Relaxed structures from a DFT study of the reaction Si-CH3 + H2 → Si-H + CH4 of one molecule with one Si-CH3 bond in porous organosilicate glass (SiCOH) with two methyl groups to three Si (modelled as Si27C18O45H54)

They can include metastable forms, forms that only their symmetry keeps from distorting, and reference structures, such as a clean host or a free molecule. Many lattices were held, and may come from another functional. Learned potentials proposed many of the starting structures, and made any amorphous part.

A cell of the film after the reaction, with the volatile product taken out (17 C, 52 H, 45 O and 27 Si atoms), relaxed in r2SCAN+rVV10:
141
Lattice="13.2797 -0.2623 0.3669 -0.2554 13.3476 0.0317 0.3638 0.0324 12.6453" pbc="T T T"
O 6.642 10.891 0.287
O 8.267 12.955 0.282
O 4.261 6.382 0.367
O 4.953 8.901 0.377
O 3.322 0.365 0.482
Si 3.696 7.887 0.465
O 10.312 1.505 0.659
O 11.663 8.584 0.704
Si 11.97 4.76 0.779
O 10.766 12.316 0.752
O 6.084 2.324 1.235
Si 9.545 2.833 1.168
O 10.582 4.045 1.218
Si 7.225 12.092 1.171
Si 12.306 12.199 1.252
H 1.002 2.172 1.366
H 2.466 3.155 1.458
H 0.623 5.923 1.625
O 6.008 13.067 1.619
C 1.918 2.337 1.941
O 2.928 8.023 1.868
Si 2.953 0.826 1.996
O 0.417 8.719 1.97
O 12.51 10.779 1.984
Si 12.284 9.18 2.065
H 12.865 -0.061 2.151
Si 5.897 1.13 2.297
C 12.939 5.221 2.27
O 7.93 11.475 2.486
O 8.974 2.601 2.66
O 4.363 1.113 2.782
Si 1.829 8.8 2.772
O 1.959 12.961 2.813
H 1.64 2.662 2.949
H 13.136 4.331 2.876
H 12.399 5.946 2.887
O 2.277 10.351 2.901
O 11.267 8.902 3.296
O 6.856 1.345 3.586
O 9.247 0.188 3.708
Si 8.454 1.61 3.83
Si 2.285 11.702 3.796
H 4.727 11.798 3.897
Si 8.633 11.946 3.876
O 10.01 11.117 4.053
H 1.391 6.94 4.303
H 12.189 -0.173 4.379
C 1.683 7.989 4.415
Si 10.749 9.762 4.578
C 3.917 11.877 4.63
O 1.116 11.621 4.912
H 2.632 8.021 4.96
H 8.771 8.367 5
H 0.924 8.494 5.022
H 4.013 12.842 5.136
C 7.524 11.674 5.324
H 6.656 12.339 5.287
H 7.153 10.645 5.363
H 4.054 11.082 5.371
C 8.721 2.359 5.482
O 12.032 10.227 5.462
C 12.137 13.109 5.483
H 8.213 3.323 5.569
C 9.636 8.7 5.583
H 13.044 0.599 5.725
H 9.789 2.517 5.664
H 10.173 7.807 5.92
Si 12.922 11.503 5.933
H 11.442 -0.108 5.981
H 8.339 1.699 6.268
H 8.063 11.873 6.258
H 9.273 9.228 6.47
H 1.631 1.093 7.119
O 13.106 11.396 7.55
H 2.465 13.19 7.776
H 2.912 3.842 7.863
C 1.832 0.44 7.975
H 5.92 0.466 8.087
H 6.878 1.952 8.218
H 11.053 2.721 8.312
H 4.38 4.713 8.317
H 0.201 4.389 8.389
Si 0.14 12.697 8.391
H 9.761 1.529 8.492
C 3.37 4.455 8.647
C 6.579 1.041 8.746
H 2.795 5.382 8.726
H 1.294 9.164 8.675
H 2.075 1.067 8.84
H 7.48 0.447 8.934
H 2.545 7.92 8.86
O 12.324 -0.041 8.979
C 10.501 2.12 9.041
H 2.959 9.634 9.024
C 2.19 8.884 9.24
H 0.457 5.663 9.599
H 9.955 2.799 9.706
H 6.358 5.721 9.701
O 0.458 11.805 9.716
C 13.211 4.462 9.762
H 12.138 4.684 9.772
H 11.306 7.475 9.837
H 5.11 6.961 9.934
Si 11.615 1.007 9.995
H 5.098 9.565 9.992
H 6.033 11.074 9.971
O 4.33 2.205 10.063
Si 3.408 3.531 10.245
Si 5.74 1.443 10.33
H 6.845 9.531 10.272
C 5.897 6.389 10.437
H 11.457 9.152 10.388
C 5.93 10.099 10.46
O 1.911 3.081 10.681
Si 0.327 3.46 10.685
C 11.191 8.136 10.701
O 12.778 1.825 10.784
H 6.667 7.092 10.771
H 10.136 8.14 10.993
Si 1.808 8.8 11.042
O 2.667 12.514 10.964
O 5.397 0.07 11.131
O 10.728 0.158 11.069
Si 1.221 11.802 11.135
O 6.738 2.356 11.235
O 0.545 7.821 11.305
O 4.059 4.423 11.435
O 1.416 10.273 11.622
O 3.085 8.218 11.849
Si 5.247 5.44 11.878
Si 3.908 12.765 11.98
Si 12.25 7.593 12.1
O 0.373 12.607 12.246
Si 5.654 10.328 12.267
O 13.209 3.767 12.516
O 11.884 6.078 12.539
Si 7.086 3.123 12.616
O 6.468 4.609 12.556
O 4.405 11.338 12.554
Si 10.421 0.08 12.651
O 8.691 3.204 12.795

A cell of the film after the reaction, with the volatile product taken out (17 C, 52 H, 45 O and 27 Si atoms), relaxed in r2SCAN+rVV10:
141
Lattice="13.2797 -0.2623 0.3669 -0.2554 13.3476 0.0317 0.3638 0.0324 12.6453" pbc="T T T"
O 8.342 3.2 0.248
O 5.077 8.925 0.331
O 8.306 13.041 0.32
O 4.292 6.438 0.421
Si 3.787 7.964 0.515
O 3.338 0.31 0.587
O 10.37 1.568 0.684
Si 11.979 4.815 0.845
O 10.791 12.366 0.829
O 11.741 8.578 0.892
Si 7.257 12.124 1.146
Si 9.582 2.865 1.24
O 6.086 2.334 1.3
O 10.598 4.096 1.307
Si 12.328 12.26 1.346
H 1.084 2.235 1.416
H 2.585 3.164 1.467
H 0.621 6.047 1.639
O 6.033 13.069 1.632
C 2.011 2.384 1.979
O 3.112 8.154 1.959
O 0.602 8.86 2.022
Si 2.982 0.834 2.082
O 12.54 10.84 2.074
Si 12.415 9.235 2.199
H 12.866 0.001 2.25
Si 5.928 1.117 2.343
C 12.966 5.306 2.314
O 7.95 11.444 2.435
O 9.04 2.578 2.733
O 4.405 1.078 2.861
H 13.22 4.427 2.915
H 12.416 6.01 2.947
Si 1.995 8.907 2.859
O 1.932 13.032 2.937
H 1.753 2.751 2.978
O 2.469 10.448 3.049
O 11.501 8.916 3.498
O 6.906 1.317 3.619
O 9.276 0.125 3.698
Si 8.638 11.885 3.842
Si 8.506 1.555 3.869
Si 2.195 11.776 3.94
O 9.994 11.027 4.021
H 1.515 7.003 4.323
H 11.965 -0.181 4.532
C 1.801 8.049 4.474
H 4.566 12.041 4.452
Si 10.723 9.725 4.678
H 8.784 8.224 4.786
O 0.852 11.533 4.805
C 3.643 12.079 5.038
H 2.731 8.067 5.051
H 1.019 8.533 5.069
H 7.077 10.599 5.257
C 7.5 11.608 5.268
H 6.669 12.32 5.257
C 8.785 2.245 5.544
C 9.538 8.582 5.494
H 3.595 13.062 5.518
C 12.271 -0.206 5.581
H 12.97 0.622 5.749
H 9.855 2.39 5.723
H 8.283 3.209 5.668
O 11.792 10.274 5.772
H 3.704 11.313 5.819
H 10.068 7.709 5.888
Si 12.793 11.525 6.043
H 11.385 -0.023 6.198
H 8.037 11.738 6.215
H 8.404 1.56 6.309
H 9.026 9.067 6.331
H 1.703 1.142 7.181
O 13.193 11.477 7.621
H 2.933 3.9 7.928
H 2.524 13.297 7.966
C 1.867 0.538 8.08
H 5.927 0.507 8.164
H 6.903 1.981 8.291
H 11.024 2.811 8.412
H 4.412 4.755 8.376
H 0.244 4.474 8.46
Si 0.173 12.789 8.463
H 9.74 1.611 8.611
C 3.4 4.508 8.71
C 6.592 1.076 8.822
H 2.835 5.442 8.79
H 1.3 9.199 8.777
H 2.047 1.213 8.924
O 12.347 0.051 8.997
H 7.485 0.471 9.014
H 2.572 7.977 8.965
C 10.497 2.193 9.146
H 2.956 9.699 9.12
C 2.201 8.936 9.341
H 0.485 5.739 9.684
H 9.972 2.857 9.842
C 13.242 4.538 9.834
H 12.17 4.76 9.833
H 6.427 5.736 9.785
O 0.446 11.909 9.806
H 5.124 9.583 9.948
H 6.03 11.109 9.905
Si 11.645 1.071 10.047
H 5.193 6.992 9.994
H 11.312 7.663 9.981
O 4.35 2.259 10.137
H 6.877 9.582 10.19
Si 3.435 3.59 10.311
Si 5.757 1.492 10.405
C 5.955 10.133 10.398
C 5.968 6.416 10.511
H 11.534 9.31 10.595
Si 0.35 3.527 10.748
O 12.816 1.888 10.825
O 1.936 3.154 10.755
H 6.741 7.113 10.847
C 11.234 8.293 10.872
O 2.679 12.564 11.025
O 10.798 0.184 11.122
Si 1.827 8.865 11.145
O 5.409 0.125 11.214
H 10.184 8.326 11.179
Si 1.224 11.876 11.216
O 6.764 2.402 11.305
O 0.583 7.864 11.429
O 4.093 4.481 11.496
O 1.397 10.341 11.693
Si 5.288 5.484 11.95
O 3.115 8.317 11.957
Si 3.93 12.776 12.039
Si 12.289 7.654 12.232
Si 5.716 10.359 12.21
O 0.403 12.682 12.346
O 4.442 11.326 12.533
O 13.211 3.815 12.581
O 11.885 6.127 12.597
Si 10.47 0.133 12.701
Si 7.103 3.152 12.699
O 6.485 4.638 12.652
O 7.067 11.002 12.831

A cell of the film after the gas was taken out (18 C, 54 H, 45 O and 27 Si atoms), relaxed in r2SCAN+rVV10:
144
Lattice="13.2797 -0.2623 0.3669 -0.2554 13.3476 0.0317 0.3638 0.0324 12.6453" pbc="T T T"
O 4.132 11.452 0.163
Si 6.64 3.317 0.296
O 10.113 1.588 0.424
O 3.34 0.517 0.526
O 8.231 3.422 0.546
O 4.173 6.536 0.625
Si 3.687 8.071 0.732
O 4.993 9.028 0.674
O 6.687 11.011 0.713
Si 11.976 4.684 0.982
Si 12.06 12.357 1.018
Si 7.413 12.396 1.078
O 11.643 8.355 1.158
Si 9.515 2.795 1.304
H 1.32 2.545 1.442
O 6.564 0.122 1.542
O 10.636 3.925 1.498
O 5.933 2.67 1.601
H 12.506 1.329 1.711
H 0.611 6.002 1.72
O 11.984 10.912 1.736
H 2.87 3.303 1.81
Si 3.02 0.89 2.074
C 2.174 2.517 2.124
O 2.891 8.247 2.114
O 0.526 9.371 2.057
C 12.342 0.371 2.214
Si 12.232 9.405 2.234
O 8.497 12.141 2.249
C 12.975 5.239 2.422
Si 5.946 1.302 2.462
H 11.376 0.428 2.726
O 9.094 2.232 2.753
O 1.911 13.054 2.811
O 4.439 0.949 2.891
H 13.129 0.217 2.954
H 12.401 5.946 3.031
Si 1.825 9.103 2.992
H 1.823 2.756 3.133
H 13.265 4.395 3.054
O 2.517 10.529 3.365
O 11.466 9.17 3.639
O 6.816 1.476 3.812
Si 8.542 12.016 3.877
Si 2.028 11.943 3.998
Si 8.416 1.651 4.107
H 6.86 10.245 4.143
H 6.114 11.843 4.148
H 0.955 7.194 4.269
O 9.827 11.135 4.277
O 9.024 0.176 4.435
C 1.382 8.171 4.514
C 6.978 11.272 4.503
O 0.522 11.739 4.571
H 11.653 0.03 4.867
H 8.837 8.194 4.875
Si 10.642 9.855 4.859
H 4.213 12.485 4.985
H 2.265 8.009 5.141
H 0.643 8.728 5.1
H 8.263 3.769 5.312
C 3.179 12.466 5.335
C 8.696 2.785 5.517
C 9.528 8.607 5.617
H 6.943 11.26 5.597
H 3.194 0.122 5.664
H 9.767 2.917 5.702
C 12.076 -0.059 5.868
H 12.758 0.785 6.027
H 10.11 7.778 6.03
O 11.672 10.417 5.988
Si 12.693 11.681 6.106
H 3.11 11.774 6.181
H 8.238 2.392 6.429
H 8.94 9.042 6.43
H 11.258 0.031 6.587
O 0.151 11.87 7.193
H 1.796 1.35 7.373
H 10.248 1.923 7.915
H 11.742 2.868 7.865
H 2.919 0.202 8.131
H 2.994 3.89 8.053
C 1.954 0.704 8.244
H 6.211 0.773 8.309
C 10.986 2.444 8.533
H 4.455 4.765 8.514
Si 0.314 12.855 8.478
H 7.036 2.314 8.604
H 0.35 4.71 8.638
C 3.435 4.524 8.829
H 2.866 5.457 8.864
H 1.197 8.991 8.913
O 12.443 0.044 8.987
C 6.775 1.349 9.049
H 10.471 3.268 9.038
H 2.016 1.336 9.136
H 2.395 7.711 9.179
H 2.889 9.409 9.189
H 7.708 0.817 9.268
C 2.091 8.717 9.482
Si 11.708 1.269 9.749
O 0.557 11.919 9.783
H 6.218 5.979 9.911
C 13.322 4.692 10.027
H 12.257 4.946 10.012
H 0.585 5.851 9.979
H 11.47 7.655 10.134
H 4.936 7.176 10.176
O 4.399 2.341 10.324
H 5.271 9.797 10.268
H 6.319 11.227 10.351
Si 3.436 3.64 10.451
O 10.486 0.652 10.633
Si 5.813 1.586 10.595
H 6.994 9.618 10.642
O 12.794 1.976 10.736
C 5.748 6.625 10.66
O 1.936 3.152 10.84
Si 0.357 3.554 10.824
C 6.115 10.249 10.799
H 11.59 9.265 10.865
H 6.499 7.348 10.989
C 11.307 8.223 11.055
O 2.759 12.465 11.093
O 5.446 0.134 11.234
Si 1.261 11.863 11.233
H 10.237 8.204 11.283
Si 1.772 8.82 11.294
O 6.716 2.445 11.637
O 3.996 4.585 11.649
O 0.6 7.79 11.744
O 1.295 10.319 11.703
Si 5.155 5.635 12.097
O 3.129 8.45 12.092
Si 3.966 12.84 12.106
Si 10.295 0.277 12.191
O 0.468 12.714 12.346
O 8.549 13.019 12.427
Si 12.279 7.53 12.451
Si 5.745 10.457 12.592
O 13.196 3.686 12.702
O 6.415 4.828 12.727
O 11.864 5.982 12.719
O 11.134 12.532 12.675

A cell of the film with the gas or its products, at a minimum along the reaction's path (18 C, 56 H, 45 O and 27 Si atoms), relaxed in r2SCAN+rVV10:
146
Lattice="13.2797 -0.2623 0.3669 -0.2554 13.3476 0.0317 0.3638 0.0324 12.6453" pbc="T T T"
Si 6.662 3.335 0.249
O 10.178 1.599 0.371
O 3.388 0.549 0.476
O 8.255 3.381 0.483
O 4.21 6.569 0.514
O 4.993 9.057 0.506
Si 3.694 8.095 0.606
O 6.677 11.047 0.596
Si 12.024 4.629 1.046
Si 7.422 12.404 1.017
Si 12.096 12.386 0.998
O 11.635 8.407 1.097
Si 9.537 2.779 1.259
H 1.347 2.574 1.383
O 6.587 0.128 1.514
O 5.947 2.674 1.542
O 10.618 3.94 1.477
H 12.524 1.356 1.695
H 2.904 3.326 1.742
O 12.075 10.94 1.717
Si 3.045 0.916 2.019
H 0.599 5.833 2.01
O 2.947 8.28 2.016
O 0.554 9.321 1.98
C 2.203 2.545 2.062
C 12.361 0.398 2.197
Si 12.27 9.416 2.185
O 8.492 12.088 2.187
Si 5.962 1.317 2.42
C 12.926 5.078 2.584
H 11.391 0.448 2.703
O 9.109 2.187 2.693
O 1.925 13.081 2.746
H 13.144 0.246 2.942
O 4.455 0.968 2.851
Si 1.869 9.105 2.906
H 1.857 2.794 3.071
H 13.125 4.19 3.192
H 12.306 5.762 3.175
O 2.517 10.553 3.27
O 11.518 9.181 3.597
O 6.825 1.505 3.774
Si 8.542 11.973 3.814
Si 2.037 11.96 3.924
Si 8.432 1.626 4.055
H 6.898 10.171 4.093
H 6.116 11.752 4.083
H 1.067 7.178 4.206
O 9.843 11.116 4.216
O 9.002 0.136 4.37
C 1.47 8.168 4.438
C 6.992 11.204 4.445
O 0.534 11.761 4.507
H 11.621 0.02 4.814
H 8.897 8.168 4.822
Si 10.677 9.855 4.811
H 4.229 12.468 4.919
H 0.722 8.71 5.028
H 2.363 8.036 5.058
H 8.365 3.742 5.277
C 3.194 12.46 5.265
C 8.767 2.742 5.468
H 6.955 11.198 5.539
H 3.22 0.118 5.599
H 9.844 2.835 5.637
C 9.578 8.59 5.567
C 12.075 -0.043 5.803
H 12.755 0.81 5.924
O 11.694 10.436 5.942
H 10.171 7.77 5.983
Si 12.709 11.706 6.047
H 3.111 11.765 6.107
H 8.309 2.357 6.383
H 8.981 9.017 6.378
H 11.28 0.054 6.546
O 0.173 11.911 7.133
H 1.871 1.371 7.29
H 11.743 2.994 7.927
H 10.262 2.028 7.959
H 2.962 0.206 8.068
H 2.845 4.027 8.072
C 2.007 0.729 8.168
H 6.312 0.821 8.232
Si 0.341 12.911 8.406
H 4.366 4.837 8.462
H 7.104 2.374 8.553
C 11.004 2.53 8.587
H 0.345 4.723 8.72
C 3.366 4.606 8.842
H 1.231 9.191 8.808
O 12.484 0.129 8.887
C 6.845 1.404 8.989
H 2.829 5.551 8.971
H 2.379 7.862 9.048
H 2.078 1.366 9.055
H 10.487 3.322 9.138
H 2.934 9.541 9.119
H 7.778 0.887 9.238
C 2.108 8.87 9.38
Si 11.757 1.302 9.733
O 0.552 11.997 9.733
H 6.303 5.937 9.839
C 13.332 4.689 10.116
H 12.263 4.928 10.12
H 0.587 5.852 10.068
H 5.027 7.146 10.086
H 5.327 9.829 10.118
O 4.414 2.355 10.185
H 11.249 7.443 10.18
H 6.348 11.278 10.217
Si 3.464 3.651 10.419
Si 5.837 1.634 10.507
H 7.044 9.682 10.528
O 10.552 0.626 10.599
C 5.839 6.6 10.578
O 12.859 1.956 10.739
C 6.151 10.298 10.664
H 11.221 9.085 10.843
O 1.986 3.164 10.889
Si 0.396 3.532 10.88
H 6.595 7.327 10.89
O 2.761 12.595 11.005
C 11.088 8.026 11.091
O 5.481 0.185 11.16
Si 1.764 8.923 11.189
Si 1.279 11.961 11.174
H 10.052 7.883 11.413
O 6.696 2.52 11.562
O 4.129 4.537 11.607
O 0.522 7.948 11.56
O 1.367 10.425 11.657
Si 5.24 5.643 12.036
O 3.084 8.442 11.996
Si 3.987 12.9 12.018
Si 10.338 0.278 12.159
O 0.484 12.79 12.302
H 1.717 6.124 12.398
Si 12.254 7.531 12.422
O 8.576 13.058 12.391
Si 5.748 10.496 12.451
H 2.139 5.532 12.555
O 6.495 4.876 12.726
O 4.488 11.508 12.668
O 11.148 12.52 12.677
O 13.212 3.598 12.77
O 12.036 5.968 12.794

A cell of the film with the gas or its products, at a minimum along the reaction's path (18 C, 56 H, 45 O and 27 Si atoms), relaxed in r2SCAN+rVV10:
146
Lattice="13.2797 -0.2623 0.3669 -0.2554 13.3476 0.0317 0.3638 0.0324 12.6453" pbc="T T T"
O 4.1 11.399 0.187
Si 6.61 3.26 0.313
O 10.094 1.545 0.437
O 3.315 0.462 0.555
O 8.201 3.369 0.561
O 4.146 6.486 0.636
Si 3.661 8.022 0.741
O 4.968 8.977 0.689
O 6.661 10.962 0.721
Si 11.946 4.637 0.994
Si 12.029 12.305 1.044
Si 7.39 12.34 1.103
O 11.626 8.296 1.184
Si 9.488 2.748 1.319
H 1.297 2.482 1.452
O 10.605 3.882 1.514
O 6.542 0.06 1.583
O 5.907 2.608 1.617
H 12.472 1.275 1.743
H 0.586 5.948 1.73
H 2.836 3.248 1.846
O 11.947 10.856 1.755
Si 2.994 0.834 2.103
C 2.14 2.457 2.147
O 2.862 8.199 2.121
O 0.503 9.334 2.08
C 12.31 0.315 2.244
Si 12.207 9.353 2.256
O 8.475 12.069 2.27
C 12.948 5.19 2.433
Si 5.92 1.248 2.49
H 11.346 0.37 2.759
O 9.067 2.18 2.766
O 1.891 12.994 2.84
O 4.413 0.898 2.92
H 13.1 0.16 2.982
H 12.378 5.899 3.042
Si 1.802 9.05 3.01
H 13.235 4.344 3.065
H 1.771 2.692 3.151
O 2.499 10.47 3.397
O 11.443 9.115 3.662
O 6.791 1.436 3.839
Si 8.524 11.959 3.899
Si 2.009 11.885 4.029
Si 8.394 1.602 4.123
H 6.859 10.176 4.192
H 6.097 11.766 4.175
H 0.938 7.126 4.268
O 9.816 11.09 4.304
O 8.998 0.124 4.445
C 1.36 8.102 4.523
C 6.968 11.21 4.537
O 0.502 11.681 4.601
H 11.633 -0.033 4.89
H 8.79 8.169 4.891
Si 10.621 9.802 4.883
H 4.194 12.411 5.027
H 0.617 8.652 5.112
H 2.241 7.938 5.152
H 8.264 3.721 5.328
C 3.156 12.41 5.368
C 8.687 2.733 5.533
C 9.496 8.558 5.631
H 6.934 11.212 5.631
H 3.181 0.075 5.681
H 9.758 2.852 5.718
C 12.048 -0.123 5.894
H 10.07 7.712 6.024
O 11.654 10.352 6.015
H 12.726 0.723 6.062
Si 12.671 11.619 6.134
H 3.07 11.73 6.222
H 8.224 2.346 6.446
H 8.924 8.988 6.459
H 11.224 -0.038 6.606
O 0.126 11.812 7.223
H 5.707 8.73 7.3
H 1.795 1.286 7.406
H 5.882 9.28 7.769
H 10.208 1.864 7.936
H 11.699 2.812 7.875
H 2.98 3.829 8.061
H 2.898 0.122 8.166
C 1.939 0.636 8.277
H 6.173 0.714 8.327
C 10.948 2.388 8.548
H 4.429 4.72 8.534
Si 0.286 12.801 8.504
H 6.979 2.267 8.613
H 0.314 4.662 8.653
C 3.409 4.468 8.841
H 2.83 5.396 8.87
H 1.145 8.948 8.934
O 12.419 -0.002 9.002
C 6.734 1.299 9.062
H 10.433 3.212 9.053
H 2.006 1.266 9.169
H 2.364 7.683 9.178
H 2.835 9.387 9.189
H 7.676 0.781 9.278
C 2.051 8.684 9.491
Si 11.677 1.218 9.765
O 0.519 11.87 9.815
H 6.203 5.913 9.929
C 13.288 4.645 10.042
H 12.223 4.899 10.028
H 0.551 5.805 9.992
H 4.931 7.123 10.182
H 11.444 7.631 10.153
O 4.364 2.288 10.35
H 5.211 9.765 10.291
H 6.279 11.181 10.366
Si 3.404 3.59 10.466
Si 5.78 1.533 10.613
H 6.937 9.561 10.64
O 10.458 0.598 10.651
O 12.762 1.93 10.749
C 5.734 6.565 10.674
Si 0.325 3.507 10.837
C 6.068 10.204 10.812
O 1.903 3.105 10.853
H 11.57 9.232 10.901
H 6.491 7.283 11.003
C 11.283 8.19 11.08
O 2.727 12.418 11.118
O 5.416 0.081 11.256
H 10.213 8.174 11.309
Si 1.746 8.774 11.307
Si 1.23 11.813 11.262
O 6.689 2.39 11.651
O 3.962 4.541 11.659
O 1.27 10.269 11.73
O 0.577 7.741 11.758
Si 5.127 5.582 12.11
O 3.108 8.401 12.096
Si 3.936 12.789 12.13
Si 10.27 0.23 12.211
O 0.441 12.662 12.379
Si 12.256 7.482 12.469
O 8.523 12.978 12.457
Si 5.714 10.408 12.608
O 13.164 3.634 12.717
O 6.38 4.769 12.747
O 11.838 5.933 12.727
O 11.107 12.485 12.696

A cell of the film with the gas or its products, at a minimum along the reaction's path (18 C, 56 H, 45 O and 27 Si atoms), relaxed in r2SCAN+rVV10:
146
Lattice="13.2797 -0.2623 0.3669 -0.2554 13.3476 0.0317 0.3638 0.0324 12.6453" pbc="T T T"
Si 6.589 3.207 0.327
O 3.322 0.384 0.447
O 10.057 1.424 0.464
O 8.185 3.268 0.562
O 4.165 6.44 0.69
O 4.98 8.928 0.692
Si 3.676 7.976 0.779
O 6.64 10.922 0.869
Si 12.048 12.199 1.019
Si 11.906 4.53 1.077
Si 7.405 12.309 1.131
Si 9.449 2.628 1.344
O 11.587 8.192 1.324
H 1.291 2.426 1.363
O 6.586 0.091 1.531
O 10.573 3.749 1.57
H 12.504 1.188 1.663
O 5.877 2.607 1.653
H 2.847 3.169 1.734
H 0.534 5.831 1.842
O 11.915 10.773 1.768
Si 2.983 0.754 1.99
C 2.146 2.385 2.043
O 0.507 9.301 2.109
C 12.341 0.239 2.184
O 2.88 8.182 2.157
Si 12.198 9.296 2.333
O 8.49 12.095 2.308
Si 5.897 1.212 2.473
C 12.898 5.061 2.531
H 11.372 0.305 2.69
O 1.864 12.913 2.71
O 4.388 0.803 2.831
O 9.002 2.064 2.783
H 13.124 0.101 2.931
Si 1.808 9.021 3.044
H 1.799 2.62 3.054
H 13.187 4.204 3.147
H 12.321 5.754 3.152
O 2.494 10.444 3.439
O 11.472 9.105 3.762
O 6.72 1.364 3.858
Si 8.491 11.919 3.933
Si 1.971 11.888 3.973
H 6.843 10.106 4.099
H 6.055 11.683 4.146
Si 8.321 1.536 4.157
H 0.973 7.078 4.292
O 9.784 11.051 4.335
O 8.919 0.068 4.535
C 6.929 11.123 4.497
O 0.453 11.691 4.526
C 1.367 8.065 4.551
H 11.599 -0.007 4.846
H 8.825 8.132 5.007
Si 10.619 9.803 4.955
H 4.123 12.469 5.024
H 0.605 8.598 5.13
H 2.245 7.924 5.189
H 8.198 3.695 5.293
C 3.069 12.53 5.302
H 3.104 0.233 5.484
C 8.61 2.71 5.532
H 6.874 11.072 5.589
H 9.682 2.826 5.72
C 9.521 8.556 5.737
C 12.055 -0.065 5.834
H 12.752 0.776 5.939
O 11.638 10.414 6.066
Si 12.668 11.675 6.096
H 10.112 7.736 6.155
H 2.914 11.957 6.219
H 8.138 2.355 6.453
H 11.264 0.059 6.577
H 8.939 8.999 6.551
O 0.178 11.901 7.153
H 4.105 10.008 7.282
H 1.794 1.378 7.48
H 11.645 2.861 7.948
H 10.17 1.884 7.984
H 2.52 10.417 7.994
H 2.837 3.949 8.139
H 2.901 0.17 8.159
H 6.18 0.883 8.242
C 3.587 10.303 8.197
C 1.946 0.681 8.312
Si 0.293 12.839 8.475
C 10.905 2.401 8.61
H 4.357 4.737 8.567
H 3.996 11.245 8.566
H 7.014 2.388 8.676
H 0.272 4.647 8.721
C 3.342 4.529 8.919
O 12.416 0.022 8.964
C 6.735 1.392 9.037
H 2.821 5.486 9.019
H 3.723 9.53 8.955
H 10.378 3.197 9.146
H 7.659 0.834 9.229
H 2.027 1.259 9.237
Si 11.66 1.199 9.78
O 0.484 11.86 9.756
H 6.138 5.895 9.938
H 1.936 8.259 9.944
C 13.244 4.613 10.113
H 12.176 4.854 10.104
H 0.499 5.774 10.071
H 4.854 7.083 10.229
O 4.336 2.29 10.332
H 11.506 7.592 10.266
H 5.592 9.671 10.261
Si 3.374 3.584 10.507
H 6.578 11.128 10.47
Si 5.748 1.522 10.58
O 10.456 0.531 10.653
C 5.679 6.538 10.697
O 12.744 1.887 10.785
H 7.26 9.543 10.85
O 1.881 3.079 10.903
Si 0.298 3.464 10.889
C 6.347 10.145 10.893
H 6.434 7.265 11.009
O 2.722 12.294 11.046
O 5.384 0.028 11.118
H 11.572 9.172 11.064
C 11.299 8.12 11.201
Si 1.224 11.697 11.176
H 10.222 8.076 11.387
Si 1.717 8.586 11.361
O 1.25 10.122 11.529
O 6.628 2.317 11.69
O 3.951 4.493 11.725
O 0.558 7.625 11.95
Si 3.943 12.705 12.025
Si 5.123 5.541 12.145
O 3.106 8.336 12.14
Si 10.273 0.126 12.204
O 0.465 12.48 12.361
O 8.54 12.833 12.439
Si 12.225 7.386 12.607
Si 5.781 10.353 12.632
O 6.401 4.73 12.734
O 4.508 11.367 12.729
O 11.135 12.395 12.661
O 13.139 3.564 12.776
O 11.781 5.843 12.841
